Relaxed structures: Im-3 IrAs3(110) on F-43m CuI(110)

1 cell of IrAs3(110) on 2 of CuI(110), with [1-11] along [1-1-2]; the film is strained by −0.3% and −0.3% in the plane and +0.4% along its normal. The learned potential PET-MAD placed the film on the substrate, for up to three pairs of terminations. DFT then relaxed up to 6 Å on each side of the interface, with the rest of the substrate held and the rest of the film rigid, and the same atoms of each slab alone.

The interface (48 As, 18 Cu, 18 I and 16 Ir atoms), relaxed in r2SCAN+rVV10:
100
Lattice="4.2321 5.9851 0 -4.2321 5.9851 0 0 0 56" pbc="T T F"
I -2.132 7.417 6.762
I 2.1 7.417 6.762
Cu -0.018 0.667 7.953
Cu -0.018 6.653 7.953
Cu -2.095 8.703 8.945
Cu 2.138 8.703 8.945
I 0.013 4.346 9.077
I 0.013 10.332 9.077
Cu 0.006 5.941 11.078
Cu 0.006 11.926 11.078
I -2.112 7.434 11.2
I 2.12 7.434 11.2
Cu -2.116 2.993 13.274
Cu 2.116 2.993 13.274
I 0 4.489 13.274
I 0 10.474 13.274
Cu 0 0 15.39
Cu 0 5.985 15.39
I -2.116 7.481 15.39
I 2.116 7.481 15.39
Cu -2.116 2.993 17.506
Cu 2.116 2.993 17.506
I 0 4.489 17.506
I 0 10.474 17.506
I 2.155 7.408 19.507
Cu -0.033 5.989 19.615
Cu -4.184 5.933 19.667
I -2.136 7.517 19.661
Cu -1.804 3.016 21.48
Cu 2.028 3.112 21.72
I 0.139 10.299 21.707
I 0.025 4.709 21.819
I 2.382 7.318 23.432
Cu -0.206 11.256 24.03
I -2.204 8.085 24.149
Ir -0.268 1.385 25.628
Cu -0.319 7.233 25.754
As 0.503 11.152 26.284
As -1.185 5.19 26.389
As 1.842 7.393 26.721
As 0.563 2.209 27.664
As -1.237 8.089 27.737
As 1.795 5.555 28.422
Ir -0.335 4.316 28.537
Ir -0.335 10.265 28.486
As 1.801 9.082 28.586
As -3.703 6.348 29.455
As -1.231 6.336 29.52
As 1.794 7.326 30.318
As 0.515 3.431 30.672
As -1.146 9.421 30.661
Ir -0.321 1.299 31.553
Ir -0.318 7.285 31.554
As 0.499 5.153 32.426
As 3.082 5.157 32.433
As -2.438 7.242 32.773
As -1.21 2.215 33.645
As 0.565 8.183 33.653
As -2.431 5.511 34.525
As 1.796 3.075 34.608
Ir -0.318 4.292 34.567
Ir -0.317 10.277 34.566
As 0.574 6.367 35.492
As 3.033 6.382 35.485
As -2.432 7.33 36.36
As -1.138 3.429 36.706
As 0.513 9.408 36.7
Ir -0.318 1.3 37.582
Ir -0.321 7.284 37.581
As -1.15 5.157 38.462
As 0.499 11.138 38.455
As 1.794 7.242 38.802
As 0.565 2.198 39.681
As -1.21 8.2 39.673
Ir -0.317 4.292 40.595
As 1.801 5.511 40.553
As 1.796 9.06 40.636
Ir -0.318 10.277 40.596
As -3.659 6.367 41.52
As -1.199 6.382 41.513
As 1.8 7.33 42.389
As 0.513 3.423 42.729
As -1.138 9.415 42.735
Ir -0.321 1.299 43.61
Ir -0.318 7.285 43.611
As 0.511 5.145 44.49
As 3.081 5.159 44.504
As -2.435 7.227 44.853
As -1.229 2.249 45.626
As 0.546 8.248 45.675
Ir -0.318 4.23 46.636
As -2.402 5.482 46.589
As 1.813 3.011 46.732
Ir -0.309 10.301 46.659
As 0.613 6.355 47.409
As 3.054 6.581 47.476
As -2.413 7.197 48.48
As -1.189 3.036 48.727
As 0.619 9.447 48.801
Ir -0.23 7.328 49.31

The strained slab of Im-3 IrAs3(110) alone (48 As and 16 Ir atoms), relaxed in r2SCAN+rVV10:
64
Lattice="4.2321 5.9851 0 -4.2321 5.9851 0 0 0 38.4" pbc="T T F"
Ir -0.22 1.321 7.421
As -3.64 5.179 7.923
As -1.122 5.644 8.071
As 1.858 7.473 8.296
As 0.615 2.294 9.317
As -1.17 8.048 9.298
As 1.838 5.638 10.024
Ir -0.288 4.428 10.128
Ir -0.291 10.314 10.103
As 1.854 9.153 10.184
As -3.683 6.387 11.088
As -1.211 6.403 11.152
As 1.826 7.404 11.931
As 0.543 3.49 12.281
As -1.122 9.475 12.277
Ir -0.293 1.355 13.174
Ir -0.291 7.341 13.175
As 0.527 5.209 14.048
As 3.11 5.213 14.054
As -2.41 7.298 14.395
As -1.182 2.27 15.266
As 0.593 8.239 15.274
As -2.404 5.566 16.146
As 1.824 3.131 16.229
Ir -0.29 4.348 16.189
Ir -0.29 10.333 16.187
As 0.601 6.423 17.113
As 3.061 6.438 17.106
As -2.405 7.386 17.981
As -1.111 3.485 18.328
As 0.541 9.464 18.322
Ir -0.291 1.356 19.203
Ir -0.293 7.34 19.203
As -1.123 5.213 20.083
As 0.527 11.194 20.076
As 1.822 7.298 20.423
As 0.593 2.253 21.303
As -1.182 8.255 21.294
Ir -0.29 4.348 22.216
As 1.829 5.566 22.174
Ir -0.29 10.333 22.217
As 1.824 9.116 22.257
As -3.631 6.423 23.141
As -1.172 6.438 23.134
As 1.828 7.386 24.01
As 0.541 3.479 24.35
As -1.111 9.47 24.356
Ir -0.293 1.355 25.231
Ir -0.291 7.341 25.232
As 0.538 5.201 26.111
As 3.109 5.215 26.125
As -2.408 7.283 26.474
As -1.201 2.305 27.247
As 0.573 8.304 27.297
As -2.374 5.538 28.21
Ir -0.291 4.286 28.257
Ir -0.281 10.357 28.28
As 1.841 3.067 28.353
As 0.641 6.41 29.031
As 3.082 6.637 29.098
As -2.386 7.252 30.102
As -1.161 3.092 30.349
As 0.647 9.502 30.422
Ir -0.202 7.383 30.931

The interface (48 As, 18 Cu, 18 I and 16 Ir atoms), relaxed in r2SCAN+rVV10:
100
Lattice="4.2321 5.9851 0 -4.2321 5.9851 0 0 0 56" pbc="T T F"
I -2.132 7.417 6.851
I 2.1 7.417 6.851
Cu -0.018 0.667 8.042
Cu -0.018 6.653 8.042
Cu -2.095 8.703 9.033
Cu 2.138 8.703 9.033
I 0.013 4.346 9.165
I 0.013 10.332 9.165
Cu 0.006 5.941 11.166
Cu 0.006 11.926 11.166
I -2.112 7.434 11.288
I 2.12 7.434 11.288
Cu -2.116 2.993 13.362
Cu 2.116 2.993 13.362
I 0 4.489 13.362
I 0 10.474 13.362
Cu 0 0 15.478
Cu 0 5.985 15.478
I -2.116 7.481 15.478
I 2.116 7.481 15.478
Cu -2.116 2.993 17.595
Cu 2.116 2.993 17.595
I 0 4.489 17.595
I 0 10.474 17.595
I -2.092 7.382 19.543
Cu 4.195 5.986 19.723
I 2.065 7.466 19.753
Cu 0.022 5.834 19.853
Cu 2.115 3.136 21.44
I -0.012 10.528 21.889
I -0.036 4.347 21.989
Cu 2.037 8.861 21.955
I -1.908 7.281 23.193
Cu -4.17 6.068 24.035
I 1.871 7.344 24.09
Cu 0.606 4.915 24.814
Ir -0.581 8.194 25.37
As 1.443 2.872 25.913
As -1.103 6 26.201
As -3.571 6.219 26.261
As 0.415 9.125 27.349
As -1.288 3.165 27.38
As 1.662 4.72 27.4
Ir -0.428 11.286 28.264
Ir -0.431 5.271 28.423
As 0.383 7.426 29.177
As 2.951 7.466 29.16
As -2.559 5.335 29.554
As 2.918 4.39 30.43
As 0.451 4.385 30.49
Ir -0.436 2.303 31.341
As -2.55 7.069 31.299
Ir -0.437 8.288 31.342
As 1.677 9.505 31.382
As 0.454 6.213 32.266
As 2.914 6.198 32.259
As -2.551 5.25 33.135
As 0.394 3.172 33.475
As -1.257 9.151 33.481
Ir -0.44 5.296 34.356
Ir -0.437 11.28 34.357
As 0.38 1.442 35.23
As -1.269 7.423 35.236
As 1.675 5.338 35.576
As -1.329 4.38 36.448
As 0.446 10.382 36.456
As 1.682 7.069 37.328
Ir -0.437 2.303 37.37
As 1.677 3.52 37.411
Ir -0.437 8.288 37.369
As -3.778 6.213 38.295
As -1.318 6.198 38.288
As 1.681 5.25 39.163
As -1.258 3.166 39.509
As 0.394 9.157 39.504
Ir -0.437 5.295 40.385
Ir -0.44 11.281 40.385
As 0.38 7.427 41.258
As 2.963 7.423 41.265
As -2.557 5.338 41.605
As 0.446 4.397 42.485
As 2.903 4.38 42.476
Ir -0.436 2.303 43.398
As -2.55 7.069 43.356
Ir -0.437 8.288 43.399
As 1.677 9.505 43.439
As 0.463 6.216 44.293
As 2.921 6.195 44.3
As -2.541 5.257 45.174
As 0.398 3.182 45.527
As -1.291 9.118 45.548
Ir -0.422 5.345 46.377
Ir -0.427 11.242 46.392
As 0.456 1.374 47.257
As -1.25 7.487 47.385
As 1.692 5.715 47.499
As -1.414 4.319 48.332
As 0.485 9.986 48.387
As 1.574 7.484 49.1
Ir -0.491 2.369 49.16

The strained slab of Im-3 IrAs3(110) alone (48 As and 16 Ir atoms), relaxed in r2SCAN+rVV10:
64
Lattice="4.2321 5.9851 0 -4.2321 5.9851 0 0 0 38.4" pbc="T T F"
Ir -0.424 8.086 7.383
As 1.626 2.84 7.554
As -1.228 6.019 8.043
As -3.629 6.435 8.167
As -1.266 3.042 9.153
As 1.698 4.58 9.26
As 0.448 9.126 9.261
Ir -0.448 11.258 10.146
Ir -0.416 5.15 10.19
As 0.363 7.346 11.009
As 2.929 7.399 11.004
As -2.55 5.284 11.376
As 0.44 4.327 12.318
As 2.905 4.335 12.28
As -2.564 7.012 13.129
Ir -0.45 2.245 13.171
Ir -0.451 8.23 13.172
As 1.663 9.448 13.212
As 2.9 6.14 14.089
As 0.441 6.155 14.096
As -2.565 5.192 14.965
As 0.38 3.114 15.305
As -1.271 9.093 15.311
Ir -0.453 5.238 16.186
Ir -0.451 11.223 16.187
As 0.366 1.384 17.06
As -1.283 7.365 17.066
As 1.661 5.28 17.406
As -1.343 4.323 18.278
As 0.432 10.325 18.286
Ir -0.451 2.245 19.201
As 1.663 3.462 19.241
As 1.668 7.012 19.158
Ir -0.45 8.23 19.199
As -1.332 6.14 20.118
As -3.792 6.155 20.125
As 1.667 5.192 20.993
As -1.271 3.108 21.34
As 0.38 9.099 21.334
Ir -0.451 5.237 22.215
Ir -0.453 11.223 22.215
As 0.366 7.37 23.088
As 2.949 7.365 23.095
As -2.571 5.28 23.435
As 0.432 4.34 24.315
As 2.889 4.323 24.306
Ir -0.45 2.245 25.228
As -2.564 7.012 25.186
Ir -0.451 8.23 25.229
As 1.663 9.448 25.269
As 2.907 6.138 26.13
As 0.449 6.159 26.123
As -2.555 5.199 27.004
As 0.384 3.124 27.357
As -1.305 9.06 27.378
Ir -0.436 5.287 28.207
Ir -0.441 11.184 28.222
As 0.442 1.316 29.087
As -1.263 7.429 29.215
As 1.678 5.658 29.329
As -1.427 4.261 30.162
As 0.472 9.929 30.217
As 1.56 7.426 30.93
Ir -0.505 2.311 30.99
